Relaxed point defects in Y5Si3 (P63/mcm)

Each is one defect in a periodic cell, named by the atoms that it adds and removes. Nearby atoms may have rearranged, and its site needn't be the most stable one. Unless it was free, the lattice is the bulk crystal's, which may come from another functional.

Tl in place of one Si atom (Si17TlY30), relaxed in r2SCAN:
48
Lattice="8.4546 0 -6.3993 -4.2273 7.3219 -6.3993 4.2273 7.3219 6.3993" pbc="T T T"
Si 6.785 2.875 -7.961
Y 5.26 5.537 -7.985
Si -0.891 7.322 -7.968
Y 2.179 7.322 -8.023
Y 5.26 9.107 -7.985
Si 6.785 11.768 -7.961
Y 7.418 1.793 -4.805
Si 1.667 2.868 -4.789
Si 5.91 4.429 -4.795
Y 3.242 5.497 -4.794
Y -2.24 7.322 -4.797
Tl 0.866 7.322 -4.798
Y 6.299 7.322 -4.791
Si 9.353 7.322 -4.789
Y 3.242 9.146 -4.794
Si 5.91 10.215 -4.795
Si 1.667 11.776 -4.789
Y 7.418 12.851 -4.805
Y 4.225 2.409 -3.202
Y -0.038 4.804 -3.183
Y 8.477 4.875 -3.198
Y -0.038 9.839 -3.183
Y 8.477 9.769 -3.198
Y 4.225 12.235 -3.202
Y 1.035 1.776 -1.595
Si 6.796 2.889 -1.611
Si 2.561 4.439 -1.628
Y 5.263 5.54 -1.621
Si -0.895 7.322 -1.617
Y 2.173 7.322 -1.589
Si 7.562 7.322 -1.611
Y 10.626 7.322 -1.587
Y 5.263 9.104 -1.621
Si 2.561 10.205 -1.628
Si 6.796 11.754 -1.611
Y 1.035 12.868 -1.595
Y 4.221 2.518 -0.017
Y 0.005 4.901 0.003
Y 8.44 4.886 -0.001
Y 0.005 9.743 0.003
Y 8.44 9.758 -0.001
Y 4.221 12.126 -0.017
Si 1.656 2.898 1.586
Y 3.198 5.55 1.6
Y 6.283 7.322 1.588
Si 9.352 7.322 1.586
Y 3.198 9.094 1.6
Si 1.656 11.745 1.586

One Y vacancy (Si18Y29), relaxed in r2SCAN:
47
Lattice="8.4546 0 -6.3993 -4.2273 7.3219 -6.3993 4.2273 7.3219 6.3993" pbc="T T T"
Y 5.258 9.123 -8.059
Si 6.781 11.766 -8.066
Si 6.721 2.813 -8.019
Si -0.892 7.31 -7.971
Y 2.197 7.318 -8.014
Y 5.332 5.478 -7.884
Y 0.07 9.732 -6.398
Y 0.002 4.882 -6.33
Y 7.41 1.88 -4.911
Y 6.382 7.295 -4.917
Si 5.797 4.414 -4.776
Si 9.383 7.425 -4.783
Y 3.22 9.092 -4.774
Si 5.884 10.217 -4.821
Si 1.684 11.77 -4.815
Y 7.437 12.887 -4.779
Si 1.661 2.897 -4.731
Y 3.188 5.537 -4.737
Y -2.152 7.314 -4.736
Si 0.898 7.311 -4.731
Y 8.463 4.886 -3.444
Y 4.229 2.389 -3.198
Y 0.046 9.789 -3.198
Y 8.411 9.787 -3.198
Y 4.235 12.208 -3.198
Y 0.008 4.886 -2.951
Si 6.804 2.898 -1.672
Y 5.277 5.538 -1.665
Si 7.567 7.31 -1.663
Y 10.617 7.314 -1.657
Si 2.668 4.414 -1.614
Si -0.918 7.425 -1.612
Y 5.245 9.092 -1.614
Si 2.581 10.216 -1.581
Si 6.781 11.77 -1.573
Y 1.029 12.887 -1.621
Y 1.054 1.88 -1.48
Y 2.084 7.296 -1.481
Y 8.458 4.882 -0.066
Y 8.402 9.733 0.002
Y 0.008 9.84 0.002
Y 3.133 5.478 1.485
Si 1.744 2.814 1.617
Y 6.269 7.318 1.616
Si 9.357 7.31 1.576
Y 3.207 9.123 1.669
Si 1.684 11.765 1.678

One Si vacancy (Si17Y30), relaxed in r2SCAN:
47
Lattice="8.4546 0 -6.3993 -4.2273 7.3219 -6.3993 4.2273 7.3219 6.3993" pbc="T T T"
Y 2.153 7.322 -8.143
Si 6.789 2.874 -7.989
Y 5.253 5.531 -8.007
Y 5.253 9.113 -8.007
Si 6.789 11.77 -7.989
Si -0.862 7.322 -7.924
Y 8.453 4.866 -6.397
Y 8.453 9.778 -6.397
Y 7.434 1.789 -4.813
Si 1.674 2.886 -4.798
Si 5.865 4.45 -4.807
Y 3.19 5.508 -4.808
Y -2.119 7.322 -4.783
Y 6.275 7.322 -4.805
Si 9.356 7.322 -4.805
Y 3.19 9.135 -4.808
Si 5.865 10.194 -4.807
Si 1.674 11.758 -4.798
Y 7.434 12.855 -4.813
Y 4.216 2.447 -3.197
Y 0.004 4.812 -3.165
Y 8.459 4.876 -3.203
Y 0.004 9.832 -3.165
Y 8.459 9.768 -3.203
Y 4.216 12.196 -3.197
Si -0.886 7.322 -1.658
Y 1.041 1.772 -1.568
Si 6.789 2.884 -1.602
Si 2.552 4.443 -1.603
Y 5.244 5.545 -1.623
Si 7.537 7.322 -1.62
Y 10.609 7.322 -1.603
Y 5.244 9.099 -1.623
Si 2.552 10.201 -1.603
Si 6.789 11.76 -1.602
Y 1.041 12.872 -1.568
Y 2.142 7.322 -1.462
Y 4.233 2.514 -0.028
Y 8.448 4.902 -0.007
Y 8.448 9.742 -0.007
Y 4.233 12.129 -0.028
Si 1.686 2.871 1.602
Y 3.2 5.547 1.621
Y 6.289 7.322 1.591
Si 9.365 7.322 1.613
Y 3.2 9.096 1.621
Si 1.686 11.773 1.602
